Relaxed crystal structures

Zr4Se7S (P3m1), relaxed in r2SCAN+rVV10:
{"group": "P3m1", "cell": {"a": 7.547, "c": 6.16}, "sites": [["Zr", "1a", 0, 0, 0], ["Zr", "3d", 0.5013, 0.4987, 0.0044], ["S", "1c", "2/3", "1/3", 0.2291], ["Se", "3d", 0.1665, 0.8335, 0.2577], ["Se", "1b", "1/3", "2/3", 0.7492], ["Se", "3d", 0.8334, 0.1666, 0.7454]]}

Hf4Se7S (P3m1), relaxed in r2SCAN+rVV10:
{"group": "P3m1", "cell": {"a": 7.471, "c": 6.183}, "sites": [["Hf", "1a", 0, 0, 0], ["Hf", "3d", 0.5013, 0.4987, 0.0035], ["S", "1c", "2/3", "1/3", 0.2263], ["Se", "3d", 0.1665, 0.8335, 0.2548], ["Se", "1b", "1/3", "2/3", 0.7511], ["Se", "3d", 0.8334, 0.1666, 0.7475]]}

Nd2Se2S (Pnma), relaxed in r2SCAN+rVV10:
{"group": "Pnma", "cell": {"a": 7.724, "b": 4.111, "c": 16.064}, "sites": [["Nd", "4c", 0.7614, 0.25, 0.5466], ["Nd", "4c", 0.1378, 0.25, 0.2092], ["Se", "4c", 0.0048, 0.25, 0.39], ["Se", "4c", 0.8747, 0.25, 0.9302], ["S", "4c", 0.1523, 0.25, 0.7814]]}

Y2Se2S (Pnma), relaxed in r2SCAN+rVV10:
{"group": "Pnma", "cell": {"a": 7.563, "b": 3.953, "c": 15.612}, "sites": [["Y", "4c", 0.7623, 0.25, 0.5453], ["Y", "4c", 0.1327, 0.25, 0.2106], ["Se", "4c", 0.0069, 0.25, 0.3917], ["Se", "4c", 0.8786, 0.25, 0.9294], ["S", "4c", 0.1583, 0.25, 0.7818]]}

La2Se2S (Pnma), relaxed in r2SCAN+rVV10:
{"group": "Pnma", "cell": {"a": 7.736, "b": 4.292, "c": 16.31}, "sites": [["La", "4c", 0.7781, 0.25, 0.5462], ["La", "4c", 0.1503, 0.25, 0.2007], ["S", "4c", 0.0101, 0.25, 0.3918], ["Se", "4c", 0.8694, 0.25, 0.9355], ["Se", "4c", 0.1418, 0.25, 0.7787]]}

Nd2Se2S (Pnma), relaxed in r2SCAN+rVV10:
{"group": "Pnma", "cell": {"a": 11.174, "b": 4.147, "c": 11.125}, "sites": [["Nd", "4c", 0.9882, 0.25, 0.3103], ["Nd", "4c", 0.3058, 0.25, 0.5149], ["Se", "4c", 0.0511, 0.25, 0.8742], ["Se", "4c", 0.8796, 0.25, 0.5563], ["S", "4c", 0.2254, 0.25, 0.1957]]}

Nd2SeS2 (Pnma), relaxed in r2SCAN+rVV10:
{"group": "Pnma", "cell": {"a": 11.25, "b": 4.024, "c": 10.809}, "sites": [["Nd", "4c", 0.9912, 0.25, 0.3172], ["Nd", "4c", 0.3099, 0.25, 0.4959], ["S", "4c", 0.0425, 0.25, 0.8729], ["S", "4c", 0.8794, 0.25, 0.5552], ["Se", "4c", 0.2304, 0.25, 0.2016]]}

Pr2SeS2 (Pnma), relaxed in r2SCAN+rVV10:
{"group": "Pnma", "cell": {"a": 11.349, "b": 4.062, "c": 10.886}, "sites": [["Pr", "4c", 0.9915, 0.25, 0.3172], ["Pr", "4c", 0.3101, 0.25, 0.4964], ["S", "4c", 0.0425, 0.25, 0.873], ["S", "4c", 0.8791, 0.25, 0.555], ["Se", "4c", 0.2308, 0.25, 0.2022]]}

La2Se2S (Pnma), relaxed in r2SCAN+rVV10:
{"group": "Pnma", "cell": {"a": 11.541, "b": 4.182, "c": 11.181}, "sites": [["La", "4c", 0.9899, 0.25, 0.3111], ["La", "4c", 0.3152, 0.25, 0.5027], ["S", "4c", 0.0455, 0.25, 0.8741], ["Se", "4c", 0.8769, 0.25, 0.5558], ["Se", "4c", 0.2286, 0.25, 0.2022]]}

Pr2SeS2 (Pnma), relaxed in r2SCAN+rVV10:
{"group": "Pnma", "cell": {"a": 7.679, "b": 4.088, "c": 15.971}, "sites": [["Pr", "4c", 0.7534, 0.25, 0.5432], ["Pr", "4c", 0.1404, 0.25, 0.2055], ["Se", "4c", 0.0065, 0.25, 0.3901], ["S", "4c", 0.875, 0.25, 0.9313], ["S", "4c", 0.1478, 0.25, 0.7819]]}

Pr2SeS2 (I-42d), relaxed in r2SCAN+rVV10:
{"group": "I-42d", "cell": {"a": 8.754, "c": 26.171}, "sites": [["Pr", "8c", 0, 0, 0.3326], ["Pr", "8d", 0.8836, 0.25, 0.125], ["Pr", "16e", 0.8575, 0.265, 0.4598], ["S", "16e", 0.0725, 0.8191, 0.8952], ["S", "16e", 0.0797, 0.8309, 0.2339], ["Se", "16e", 0.0756, 0.8272, 0.5665]]}
